Relaxed structures: Tc3Sc on amorphous Al2O3

The learned potential PET-MAD made the oxide and the electrode by melting and quenching. DFT then relaxed the atoms toward forces of 0.1 eV/Å.

A periodic stack of oxide and electrode (Al58O87Sc18Tc53), relaxed in r2SCAN:
216
Lattice="10.5 0 0 0 10.5 0 0 0 27.0097" pbc="T T T"
O 1.244 6.61 0.18
O 9.002 2.451 0.272
Al 1.856 2.87 0.324
O 6.742 6.654 0.328
Al 8.496 10.001 0.506
O 3.52 2.228 0.555
O 9.254 8.304 0.559
Al 4.961 1.164 0.674
O 9.42 5.803 0.689
O 0.541 3.891 0.968
Al 5.435 5.722 1.094
O 1.222 1.231 1.309
Al 0.522 5.545 1.438
Al 7.911 7.469 1.354
O 2.718 8.951 1.379
O 3.753 6.208 1.459
O 7.152 9.048 1.546
O 8.589 0.446 2.039
Al 9.092 2.121 1.989
O 5.798 1.011 2.232
O 6.026 4.983 2.536
O 7.806 3.177 2.654
Al 7.027 10.271 2.821
O 1.226 6.067 2.945
O 7.877 6.714 2.967
Al 2.341 9.334 2.971
Al 1.164 1.125 3.145
Al 2.988 6.389 3.056
O 10.328 2.314 3.193
Al 6.432 2.258 3.326
Al 7.926 4.879 3.298
O 2.864 0.417 3.542
O 0.618 9.844 3.476
O 2.929 7.941 3.893
O 9.597 4.825 3.984
O 3.553 5.057 4.093
O 6.274 9.151 4.057
Al 5.373 4.87 4.178
O 7.252 1.004 4.303
O 5.242 3.056 4.332
Al 6.992 7.519 4.313
Al 0.314 5.978 4.535
Al 0.063 3.15 4.764
O 5.558 6.575 4.792
O 1.437 1.928 4.909
O 7.123 4.627 4.882
Al 0.218 9.319 5.144
Al 2.694 0.763 5.342
O 0.65 7.561 5.272
O 1.087 4.596 5.429
O 8.137 7.711 5.548
Al 5.513 9.877 5.522
O 4.493 0.849 5.708
Al 2.819 4.784 5.741
Al 2.58 8.049 5.695
O 9.142 2.589 5.765
Al 8.083 1.032 5.89
O 1.869 9.712 5.851
Al 5.06 2.511 6.018
O 9.346 10.109 5.989
O 4.391 8.639 6.079
Al 7.878 3.784 6.206
O 3.145 6.446 6.276
Al 4.874 6.965 6.399
O 3.863 3.665 6.635
O 6.744 2.429 6.675
O 6.89 10.176 6.669
Al 8.219 8.871 6.806
O 8.315 4.674 7.637
O 5.864 6.243 7.607
Tc 2.555 10.345 8.146
O 8.077 7.868 8.243
Al 7.462 6.124 8.49
Sc 5.895 0.512 8.704
Sc 3.52 3.644 8.914
Sc 10.198 4.68 8.933
Sc 7.424 3.196 9.292
Tc 4.56 6.528 9.31
Sc 10.193 0.876 9.544
Tc 4.063 8.826 9.494
Tc 1.341 8.933 9.515
Tc 2.076 6.526 9.575
Tc 10.002 7.297 9.796
Sc 7.457 8.602 10.109
Tc 2.983 0.955 10.217
Tc 5.002 2.25 10.726
Tc 7.567 0.809 10.835
Tc 5.716 4.911 10.854
Tc 8.2 5.521 10.925
Tc 9.849 3.149 11.211
Tc 5.07 10.067 11.322
Tc 1.877 3.336 11.476
Tc 3.228 5.493 11.527
Tc 0.532 5.784 11.538
Tc 1.125 0.77 11.705
Tc 2.848 8.246 11.743
Tc 5.582 7.412 11.777
Sc 10.254 8.896 11.806
Tc 7.391 3.209 12.07
Tc 8.502 7.117 12.769
Tc 7.278 9.421 12.775
Tc 4.649 3.697 12.96
Sc 9.065 1.119 13.133
Tc 6.031 1.232 13.052
Sc 3.186 1.203 13.238
Tc 6.649 5.395 13.312
Tc 9.21 4.553 13.513
Tc 4.162 6.533 13.526
Tc 0.682 2.901 13.599
Tc 0.946 6.729 13.774
Tc 1.854 9.171 13.761
Tc 4.678 9.313 13.827
Tc 2.374 4.655 14.084
Tc 6.849 3.057 14.545
Tc 9.334 8.93 14.462
Tc 0.795 0.764 14.831
Sc 6.467 7.575 14.951
Tc 7.164 10.498 15.18
Tc 4.694 4.757 15.402
Tc 4.867 1.715 15.488
Tc 9.735 6.44 15.562
Tc 3.307 7.625 15.581
Tc 9.036 2.511 15.685
Tc 2.621 2.699 15.834
Tc 0.225 4.192 15.901
Tc 3.158 10.288 15.908
Tc 0.908 8.659 16.043
Sc 7.462 4.991 16.254
Tc 9.511 0.158 16.489
Tc 5.425 9.544 16.669
Tc 8.405 8.127 16.794
Tc 6.968 1.746 16.873
Sc 1.866 5.805 17.189
Tc 4.717 6.342 17.251
Tc 1.313 0.65 17.422
Tc 2.025 2.831 18.036
Sc 4.787 3.809 18.183
Sc 9.667 2.932 18.262
Tc 6.368 7.613 18.3
Sc 3.059 8.436 18.316
Sc 4.398 0.977 18.38
Sc 10.46 8.492 18.459
Sc 7.632 10.083 18.5
Al 8.582 6.215 18.658
O 1.484 7.057 19.048
O 8.951 4.548 19.366
Al 3.689 5.933 19.89
O 5.548 1.904 19.976
O 9.513 7.156 19.986
O 4.634 4.465 20.188
O 7.662 10.14 20.442
Al 0.694 6.654 20.607
Al 5.472 8.37 20.688
O 3.851 7.555 20.781
Al 6.395 0.648 20.962
Al 7.972 7.364 21.085
Al 5.113 3.15 21.195
Al 8.921 4.564 21.165
O 2.372 5.61 21.25
O 5.033 10.02 21.39
O 7.559 5.619 21.521
O 10.435 5.368 21.662
O 1.152 7.902 21.776
O 9.1 3.108 22.002
O 6.428 7.736 22.158
O 6.833 1.605 22.319
O 4.2 2.032 22.285
Al 2.812 7.18 22.302
O 5.772 3.97 22.643
O 8.894 7.774 22.583
Al 1.338 4.986 22.65
Al 6.129 5.733 22.694
Al 4.191 0.079 22.828
Al 8.304 2.143 23.126
O 4.385 6.39 23.193
O 1.562 3.362 23.339
Al 0.038 7.609 23.341
O 2.574 0.684 23.453
O 3.368 8.794 23.46
Al 2.999 2.388 23.558
O 1.589 6.433 23.642
Al 5.705 2.342 23.66
Al 7.481 7.981 23.744
O 0.362 9.358 23.874
O 9.711 1.423 24.009
O 5.305 0.534 24.127
Al 2 9.734 24.184
O 6.962 6.199 24.25
O 7.916 9.652 24.325
Al 4.451 7.634 24.413
O 7.269 2.481 24.546
Al 0.317 2.742 24.549
Al 9.521 10.247 24.619
O 4.231 2.929 24.673
O 5.924 8.426 24.823
O 9.718 7.286 24.943
O 10.171 4.148 25.213
Al 6.271 10.11 25.308
O 1.305 1.973 25.827
Al 6.779 5.58 25.866
O 2.134 9.852 25.934
O 3.614 7.499 25.99
Al 7.45 2.39 26.312
Al 4.321 3.433 26.361
O 7.719 4.26 26.38
O 9.918 10.385 26.358
O 7.341 0.466 26.486
O 5.123 5.067 26.459
O 2.729 4.341 26.579
Al 10.137 7.149 26.564
O 4.832 10.16 26.739
Al 1.005 0.46 26.762
Al 9.452 4.142 26.776
Al 2.897 6.076 26.808
O 5.796 2.5 26.889
Al 3.445 9.092 26.871

A periodic stack of oxide and electrode (Al58O87Sc18Tc53), relaxed in r2SCAN:
216
Lattice="10.5 0 0 0 10.5 0 0 0 26.9783" pbc="T T T"
O 9.652 1.037 0.105
O 6.848 2.56 0.341
O 6.514 7.677 0.397
O 1.931 9.928 0.52
O 2.18 1.78 0.556
Al 1.873 8.057 0.551
O 3.79 8.146 0.746
Al 7.997 1.303 0.903
Al 0.1 10.103 0.871
O 4.844 3.731 1.211
Al 6.654 4.287 1.172
O 0.074 3.247 1.323
Al 1.192 4.721 1.32
O 2.024 6.438 1.343
O 0.271 8.387 1.476
O 10.126 5.526 1.879
Al 2.268 0.727 2.042
Al 6.829 7.489 2.147
O 6.405 5.792 2.254
O 7.76 3.821 2.448
Al 4.116 8.511 2.421
O 0.54 0.508 2.51
Al 9.48 3.977 2.492
Al 10.127 7.152 2.512
O 8.334 0.963 2.559
Al 3.911 3.519 2.721
O 2.406 4.463 2.733
O 5.805 8.847 2.839
O 8.441 7.661 2.859
Al 2.366 6.196 3.044
O 3.36 1.818 3.096
O 2.987 9.632 3.159
O 3.848 7.03 3.439
Al 9.75 1.264 3.538
O 0.915 6.913 3.744
O 9.972 3.028 3.918
Al 6.967 4.807 3.861
O 5.065 4.088 4.02
O 8.767 5.525 4.354
Al 5.961 9.753 4.494
Al 8.154 7.23 4.646
O 6.515 6.499 4.725
O 5.468 0.98 4.903
Al 3.544 1.61 4.885
Al 4.867 7 4.931
O 7.466 9.038 5.009
Al 2.888 9.173 4.973
O 7.56 3.562 5.085
O 9.584 0.587 5.208
O 4.65 8.76 5.25
Al 9.432 4.083 5.31
O 2.909 3.203 5.434
Al 0.63 6.858 5.529
O 9.627 7.87 5.511
O 2.609 0.288 5.619
Al 6.552 2.287 5.728
Al 4.321 4.198 5.709
O 0.519 5.086 5.762
O 2.103 7.848 5.843
Al 8.975 9.513 5.79
O 4.155 5.901 6.065
O 5.336 3.159 6.66
O 9.981 3.115 6.813
Al 1.401 3.795 6.889
Al 9.395 1.371 7.023
O 7.595 1.839 7.061
Al 1.743 0.381 7.318
O 8.648 10.071 7.382
O 1.937 2.132 7.514
Sc 3.092 6.893 7.636
Sc 6.284 3.094 8.531
Tc 10.244 9.744 8.72
Tc 7.476 0.585 8.863
Tc 6.341 6.099 8.857
Sc 5.066 9.818 8.992
Sc 9.85 4.012 9.076
Tc 1.764 5.279 9.237
Tc 0.446 7.238 9.317
Tc 2.207 9.32 9.281
Sc 2.648 2.37 9.37
Tc 8.588 7.522 9.858
Tc 10.165 1.152 10.199
Tc 3.535 7.603 10.369
Sc 4.436 4.91 10.478
Tc 6.151 7.718 10.605
Tc 7.435 5.051 10.66
Tc 7.726 9.849 10.716
Tc 5.232 1.57 10.773
Tc 7.892 2.292 10.766
Tc 3.27 10.472 11.158
Tc 1.559 3.901 11.543
Tc 9.954 6.178 11.48
Sc 0.403 9.014 11.486
Tc 1.961 6.248 11.776
Tc 1.395 1.19 11.915
Tc 9.655 3.578 11.978
Tc 5.252 9.404 12.243
Tc 3.643 2.674 12.304
Tc 6.28 3.701 12.3
Tc 9.247 0.825 12.638
Tc 6.557 0.923 12.79
Tc 5.801 6.564 12.81
Sc 8.122 8.476 12.913
Tc 8.274 5.535 13.212
Tc 3.858 4.935 13.316
Sc 2.945 8.114 13.444
Tc 10.442 7.068 13.846
Tc 8.196 2.97 13.993
Sc 3.421 0.52 14.127
Tc 0.252 9.857 14.064
Sc 0.847 2.444 14.279
Tc 1.679 5.494 14.544
Tc 5.551 2.27 14.579
Tc 6.265 4.898 14.617
Tc 5.587 9.021 14.74
Sc 7.827 0.278 15.194
Tc 7.441 7.252 15.177
Tc 9.553 4.798 15.374
Tc 4.549 6.837 15.415
Tc 9.619 8.581 16.001
Sc 3.873 4.167 16.079
Tc 1.802 7.429 16.095
Tc 1.42 10.251 16.157
Tc 7.111 3.201 16.382
Tc 9.721 2.376 16.49
Tc 3.733 9.189 16.547
Tc 5.217 0.929 16.561
Tc 1.251 3.775 16.636
Tc 2.805 1.567 16.822
Tc 9.414 6.444 16.995
Tc 6.432 5.695 17.055
Tc 9.302 0.022 17.337
Tc 4.254 6.731 17.689
Tc 1.518 5.918 17.762
Sc 6.946 8.62 17.782
Tc 7.465 1.492 18.057
Sc 9.012 4.249 18.431
Sc 0.676 8.534 18.54
Sc 0.839 1.493 18.719
Sc 5.386 3.402 18.724
Al 3.409 10.388 18.912
O 7.431 8.521 19.844
O 1.71 10.108 19.754
O 4.356 1.855 19.916
O 7.174 0.846 20.132
Al 8.456 9.983 20.276
O 1.71 2.289 20.447
Al 8.494 2.265 20.444
O 9.654 3.743 20.408
O 4.491 4.284 20.406
O 4.49 9.867 20.395
O 9.804 1.004 20.514
Al 5.505 0.813 20.725
Al 7.09 7.134 20.845
Al 3.316 2.987 20.859
O 5.25 7.132 21.041
O 9.958 8.97 21.057
Al 0.55 10.39 21.06
Al 0.683 3.481 21.23
O 7.023 5.328 21.37
Al 5.229 5.417 21.436
O 2.037 4.57 21.511
Al 4.39 8.572 21.561
O 8.021 2.636 22.174
O 8.094 10.213 22.169
O 5.758 1.351 22.35
O 7.745 7.577 22.455
Al 7.953 4.371 22.567
O 2.958 8.674 22.615
O 3.631 2.889 22.681
Al 9.047 8.794 22.712
O 0.926 0.096 22.777
O 0.45 2.869 22.93
Al 2.973 4.5 22.971
O 5.351 9.009 23.001
Al 7.492 1.123 23.124
O 4.541 5.36 23.098
O 9.366 4.991 23.451
Al 1.517 9.09 23.52
O 0.003 8.203 23.69
Al 0.253 1.368 23.836
Al 4.835 2.007 23.765
Al 6.697 8.2 23.78
Al 0.28 4.192 24.074
O 7.052 4.452 24.124
Al 3.972 9.534 24.091
O 1.859 5.007 24.233
O 9.088 0.965 24.26
O 3.781 0.763 24.411
O 6.409 1.184 24.621
O 8.042 9.014 24.554
Al 5.418 5.101 24.692
O 6.262 6.855 24.912
O 2.393 9.417 25
O 4.831 3.396 25.175
Al 8.517 4.693 25.217
O 1.208 1.542 25.293
Al 10.293 7.733 25.405
O 9.943 3.645 25.55
O 5.1 9.101 25.481
Al 8.763 10.353 25.639
O 9.067 6.494 25.666
Al 2.364 5.647 25.848
O 4.109 6.08 25.815
Al 5.863 0.151 25.947
O 1.371 7.147 25.998
Al 2.641 0.613 26.059
Al 7.459 6.775 26.24
O 10.023 9.253 26.236
Al 4.904 7.608 26.432
O 7.288 5.053 26.631
O 1.759 4.276 26.715
O 4.545 0.96 26.819
Al 0.647 2.563 26.754
Al 5.1 2.635 26.8
O 7.379 10.462 26.823

A periodic stack of oxide and electrode (Al58O87Sc18Tc53), relaxed in r2SCAN:
216
Lattice="10.5 0 0 0 10.5 0 0 0 27.5803" pbc="T T T"
O 8.189 4.96 0.106
O 6.056 10.127 0.084
O 9.259 2.03 0.203
O 0.723 10.264 0.308
Al 10.182 7.71 0.669
Al 7.133 8.947 0.746
Al 10.432 1.156 0.989
O 6.496 7.319 1.129
Al 4.786 6.417 1.196
Al 2.734 9.066 1.287
Al 3.064 1.756 1.426
Al 7.542 5.851 1.522
O 5.916 5.012 1.621
O 1.327 7.93 1.645
O 9.112 6.927 1.801
O 1.344 2.009 1.871
O 4.069 8.086 2.062
O 3.134 0.113 2.168
O 4.019 2.983 2.2
O 3.287 5.6 2.23
O 7.531 9.693 2.349
Al 5.75 3.511 2.522
O 9.649 0.992 2.656
O 6.925 2.287 2.662
Al 7.885 0.901 2.844
Al 2.059 6.726 2.806
O 8.123 5.223 3.304
Al 3.484 4.229 3.388
Al 0.554 1.667 3.466
O 0.616 5.963 3.492
Al 9.418 6.483 3.462
Al 4.452 8.229 3.78
Al 3.034 0.397 3.932
Al 7.519 9.061 4.008
O 5.109 4.265 4.06
O 1.29 0.218 4.322
O 2.919 7.427 4.266
O 8.913 8.015 4.344
O 0.348 3.081 4.437
O 6.125 7.987 4.405
O 3.321 1.972 4.546
O 7.622 0.3 4.584
O 4.141 9.753 4.639
O 2.496 4.825 4.719
Al 8.156 4.666 5.005
Al 0.737 4.828 5.001
O 9.576 5.775 5.369
O 8.557 3.007 5.587
Al 2.961 6.293 5.648
Al 7.405 1.617 5.809
O 5.937 2.549 5.845
Al 5.338 4.478 5.84
O 6.863 5.353 5.899
Al 4.216 2.173 6.034
O 4.633 6.227 6.02
Al 9.291 7.524 6.039
Al 0.869 10.094 5.985
Al 10.246 2.666 6.125
Al 6.167 7.157 6.131
Al 4.019 9.628 6.44
O 0.044 1.03 6.603
O 10.263 8.859 6.643
O 3.933 3.758 6.725
O 0.624 4.05 6.697
O 1.606 6.448 6.72
O 2.306 9.346 6.687
O 7.772 7.521 6.878
O 4.114 0.764 7.036
O 5.35 8.629 6.97
O 7.777 0.96 7.369
Al 1.202 5.168 8.008
Sc 9.392 0.011 8.24
Sc 1.453 8.106 8.331
Tc 3.954 4.067 8.773
Al 5.516 8.896 8.806
Sc 6.715 1.744 8.94
Sc 7.904 6.902 8.89
Sc 3.274 0.566 8.954
Tc 5.948 4.64 9.719
Tc 8.778 3.967 9.85
Sc 1.127 2.786 10.09
Tc 0.04 5.756 10.14
Tc 2.923 5.941 10.069
Tc 3.438 8.586 10.38
Tc 7.707 9.56 10.39
Tc 9.688 8.079 10.485
Tc 0.811 10.234 10.52
Tc 4.308 2.536 10.614
Tc 5.762 7.269 10.706
Tc 5.546 0.142 10.877
Tc 9.065 1.161 10.996
Tc 7.087 2.739 11.442
Tc 7.711 5.538 11.376
Tc 2.94 0.303 11.661
Tc 1.393 8.082 11.727
Tc 4.872 4.808 11.922
Tc 9.778 3.672 12.023
Tc 1.664 5.278 12.154
Tc 7.611 8.024 12.297
Tc 2.586 3.094 12.353
Tc 3.527 6.988 12.554
Tc 0.721 1.395 12.706
Tc 9.828 6.314 12.701
Tc 5.02 8.981 12.705
Tc 7.161 0.288 13.027
Tc 5.201 2.21 13.088
Sc 9.855 9.409 13.2
Tc 5.891 6.499 13.531
Sc 7.533 4.239 13.739
Tc 2.345 9.564 13.795
Tc 8.949 1.729 13.87
Tc 1.349 7.006 14.3
Tc 4.829 0.117 14.441
Tc 2.881 1.664 14.359
Sc 0.374 4.104 14.619
Sc 3.751 4.627 14.564
Tc 6.908 8.63 14.733
Tc 8.748 6.9 14.842
Tc 0.582 0.939 15.223
Sc 4.047 7.947 15.392
Sc 5.93 2.574 15.794
Tc 6.072 5.786 15.956
Tc 1.042 8.996 15.991
Sc 8.788 10.066 16.008
Tc 8.842 2.459 16.223
Tc 8.389 4.948 16.421
Tc 3.069 0.071 16.561
Tc 2.111 6.202 16.556
Tc 5.87 10.009 16.608
Tc 2.468 2.483 16.734
Tc 10.283 7.165 16.794
Tc 0.692 4.223 17.307
Tc 3.755 4.353 17.384
Sc 7.417 7.708 17.564
Tc 7.405 0.88 17.693
Tc 4.648 6.532 17.745
Sc 0.146 1.479 18.022
Tc 2.528 8.462 17.976
Sc 4.688 1.466 18.437
Tc 9.496 5.409 18.449
Tc 4.83 8.821 18.55
Sc 6.595 4.683 18.751
Sc 1.526 6.339 19.356
O 9.137 1.29 19.466
Al 8.395 10.042 19.858
O 6.583 3.146 20.226
Al 8.049 2.186 20.513
O 10 6.374 20.49
O 10.083 9.553 20.526
O 6.89 5.783 20.589
O 4.644 1.315 20.694
O 2.896 6.469 20.847
Al 3.129 8.463 20.847
O 5.136 8.823 20.781
Al 8.564 5.173 20.919
O 7.964 8.374 20.857
O 2.516 10.249 20.907
O 1.1 1.826 21.049
Al 6.431 7.457 20.975
O 7.369 0.576 21.064
Al 5.169 2.989 21.221
O 3.458 3.478 21.228
Al 9.684 7.969 21.228
Al 0.814 0.033 21.258
Al 2.908 1.542 21.317
Al 5.724 10.466 21.336
O 9.083 3.398 21.387
Al 2.855 5.037 21.848
Al 0.255 3.114 21.946
O 1.062 4.737 22.081
O 8.707 5.811 22.667
O 0.235 7.667 22.73
O 3.024 8.262 22.701
O 6.107 7.247 22.772
O 5.513 2.893 22.93
O 5.424 0.021 23.039
Al 10.485 5.929 22.993
O 0.696 10.305 22.972
O 3.029 1.489 23.098
O 3.928 5.489 23.246
Al 4.36 7.298 23.407
O 0.4 2.555 23.594
Al 7.371 6.321 23.815
Al 1.436 8.751 23.786
Al 4.654 1.548 23.886
Al 1.527 1.054 24.011
Al 5.042 4.257 24.044
O 6.398 5.13 24.537
O 0.35 5.319 24.592
Al 5.909 9.698 24.579
O 7.559 9.335 24.825
O 2.225 10.076 24.833
O 4.83 8.251 24.879
O 4.125 3.074 24.969
O 2.31 7.267 25.124
Al 0.415 3.441 25.172
O 8.463 6.813 25.203
O 5.221 0.667 25.33
O 0.093 8.899 25.4
Al 8.855 8.563 25.632
O 1.448 1.913 25.659
O 9.291 3.809 25.817
Al 1.43 5.953 25.881
Al 2.904 2.829 26.176
O 1.86 4.272 26.248
Al 3.673 7.84 26.16
Al 9.141 5.545 26.279
Al 1.374 9.785 26.332
Al 5.559 1.155 26.984
O 0.092 6.448 27.007
O 6.573 2.532 27.088
Al 8.163 3.175 27.143
O 2.862 9.079 27.137
O 4.05 6.56 27.219
O 3.722 1.79 27.391
O 8.757 8.619 27.453

A periodic stack of oxide and electrode (Al58O87Sc18Tc53), relaxed in r2SCAN:
216
Lattice="10.5 0 0 0 10.5 0 0 0 27.0459" pbc="T T T"
O 8.12 3.073 0.013
Al 7.956 7.063 0.301
O 8.513 0.459 0.354
Al 5.094 5.267 0.364
O 5.481 3.47 0.527
O 6.199 6.591 0.521
O 3.397 5.43 0.874
O 4.813 0.768 1.015
O 4.069 8.566 0.995
Al 1.146 2.167 1.19
Al 2.438 7.561 1.22
O 7.266 8.783 1.189
Al 3.167 10.178 1.291
Al 7.026 3.304 1.419
O 0.875 6.266 1.36
O 8.908 7.128 1.822
Al 5.637 8.094 1.768
O 1.843 3.569 1.884
Al 8.698 0.982 1.976
O 2.428 1.174 1.952
O 1.815 9.143 2.026
O 10.208 1.883 2.231
O 7.125 1.758 2.31
O 7.123 4.687 2.358
Al 2.337 5.187 2.484
Al 5.629 0.804 2.604
Al 8.509 8.617 2.73
O 2.96 6.88 2.829
Al 10.173 6.293 2.855
O 5.617 9.585 2.972
O 9.06 10.214 3.008
Al 2.975 2.538 3.084
O 5.644 6.999 3.289
O 3.63 4.189 3.428
O 4.573 1.717 3.676
O 0.948 5.353 3.738
Al 6.976 5.729 3.734
O 10.353 7.895 3.729
Al 1.244 8.996 3.728
Al 0.172 1.316 3.861
O 8.726 6.003 4.214
O 1.733 2.122 4.314
Al 3.849 7.348 4.32
O 7.787 8.351 4.391
Al 6.211 9.116 4.613
O 0.582 10.339 4.7
O 9.34 2.02 4.828
O 2.564 8.571 4.784
Al 4.349 4.541 5.005
O 6.448 0.31 5.124
O 6.108 4.9 5.098
Al 9.285 7.478 5.186
Al 1.473 5.461 5.416
O 3.261 5.919 5.374
Al 5.042 1.617 5.468
O 4.839 8.449 5.465
Al 7.847 1.293 5.691
Al 2.336 2.196 6.022
O 3.939 3.094 5.952
O 3.588 0.663 6.123
O 6.586 2.484 6.083
Al 10.229 2.927 6.11
O 1.251 3.865 6.147
Al 3.363 9.351 6.236
O 0.272 6.459 6.29
O 9.759 8.694 6.411
Al 0.055 10.335 6.479
Al 7.029 4.157 6.636
O 8.902 3.898 6.673
O 8.874 0.595 6.915
O 0.77 1.57 6.865
O 1.622 9.335 7.166
Al 0.423 7.869 7.529
Sc 9.655 5.306 7.985
Tc 6.679 5.876 8.555
Tc 8.342 0.32 8.923
Sc 4.128 4.674 9.037
Tc 8.411 7.495 9.056
Tc 5.122 7.882 9.087
Sc 2.422 9.415 9.131
Sc 10.48 2.32 9.252
Sc 5.502 0.697 9.439
Tc 7.076 3.733 9.628
Tc 0.393 7.133 9.985
Tc 10.074 9.5 10.081
Tc 1.193 4.787 10.223
Tc 3.016 7.008 10.384
Tc 7.216 9.153 10.366
Tc 5.101 2.816 10.835
Tc 7.965 1.632 10.905
Tc 9.085 4.827 10.892
Tc 0.913 0.756 10.997
Sc 6.224 6.238 11.097
Tc 2.182 2.906 11.266
Tc 4.728 8.922 11.273
Tc 3.488 0.603 11.413
Tc 8.767 7.38 11.645
Tc 1.842 8.842 11.825
Sc 3.737 4.824 12.183
Tc 10.012 3.017 12.336
Tc 6.284 0.602 12.516
Sc 9.157 10.078 12.556
Sc 0.663 5.987 12.675
Sc 6.801 3.586 12.797
Tc 3.785 7.347 13.027
Tc 6.716 8.254 13.053
Tc 4.115 2.095 13.312
Sc 1.436 0.78 13.61
Tc 8.139 5.862 13.613
Tc 1.963 3.411 13.883
Tc 8.772 2 14.138
Tc 1.403 8.432 14.125
Tc 5.609 5.985 14.207
Sc 4.234 9.927 14.158
Tc 9.341 7.951 14.375
Tc 2.626 5.773 14.728
Tc 7.331 9.908 14.719
Tc 10.256 4.255 14.913
Tc 6.039 1.686 15.001
Tc 4.508 3.971 15.254
Tc 9.913 10.158 15.317
Tc 7.436 3.79 15.525
Tc 0.386 1.895 15.829
Tc 6.839 7.384 15.82
Tc 3.194 1.728 15.945
Tc 8.954 6.052 16.116
Tc 0.883 6.908 16.074
Sc 4.002 7.846 16.157
Tc 1.773 9.779 16.391
Tc 1.953 3.951 16.489
Tc 8.192 1.18 16.772
Tc 5.998 10.008 16.843
Tc 5.525 5.46 17.031
Tc 9.277 3.267 17.149
Sc 9.055 8.73 17.379
Sc 5.626 2.648 17.609
Tc 3.168 5.87 17.612
Tc 3.752 10.492 17.592
Tc 7.73 5.415 18.012
Tc 1.806 7.851 18.121
Sc 1.337 1.619 18.244
Sc 0.223 5.287 18.184
Tc 7.365 0.308 18.666
Sc 6.008 7.829 18.861
O 3.072 0.675 19.834
O 9.468 5.793 19.803
O 0.399 0.646 19.929
Al 0.027 7.289 20.168
O 1.643 8.299 20.394
Al 1.722 10.079 20.351
O 8.06 1.391 20.503
O 5.327 2.832 20.833
Al 9.77 1.534 20.881
O 6.439 7.695 20.941
Al 3.845 1.781 20.951
Al 9.37 4.569 21.029
O 0.047 3.209 21.092
O 9.46 8.253 21.145
Al 6.986 2.478 21.33
O 2.978 3.299 21.325
O 1.149 5.902 21.277
Al 2.55 7.191 21.544
O 7.852 3.951 21.604
O 3.809 5.916 21.625
Al 1.503 4.142 21.652
Al 4.542 4.283 21.779
O 3.964 8.391 21.802
Al 7.907 8.17 21.862
Al 5.211 7.05 22.129
O 1.85 10.311 22.153
O 5.968 5.329 22.407
O 4.252 0.893 22.491
O 9.652 0.825 22.581
O 9.513 5.362 22.64
Al 3.478 9.777 22.726
O 6.807 1.746 22.981
Al 7.734 5.295 22.956
O 7.357 9.421 23.071
O 7.798 7.051 23.232
O 1.791 7.447 23.156
Al 0.679 0.368 23.328
Al 0.509 6.135 23.259
Al 8.029 0.503 23.382
O 1.317 4.449 23.392
O 4.672 3.607 23.505
Al 5.156 1.926 23.673
O 5.393 7.093 24.011
O 1.355 1.759 24.285
Al 5.41 5.205 24.262
Al 6.886 8.112 24.426
O 3.385 9.322 24.39
O 7.18 4.757 24.65
Al 0.781 3.431 24.718
Al 1.585 8.149 24.822
O 0.805 9.825 24.771
O 0.212 6.849 24.861
O 9.562 3.175 25.049
O 8.327 0.544 25.085
O 4.914 1.29 25.305
O 6.026 9.402 25.619
Al 4.393 10.013 25.635
Al 1.547 0.681 25.73
O 4.424 5.054 25.731
Al 8.454 4.341 25.825
O 8.069 8.11 25.861
O 1.215 4.622 26.032
Al 9.083 1.715 26.203
Al 2.88 4.454 26.517
O 1.865 7.556 26.512
Al 7.596 9.729 26.495
O 2.942 2.712 26.575
Al 0.431 6.229 26.556
O 2.892 10.471 26.583
O 0.385 1.552 26.74
O 9.088 5.73 26.68
Al 4.532 2.084 26.885
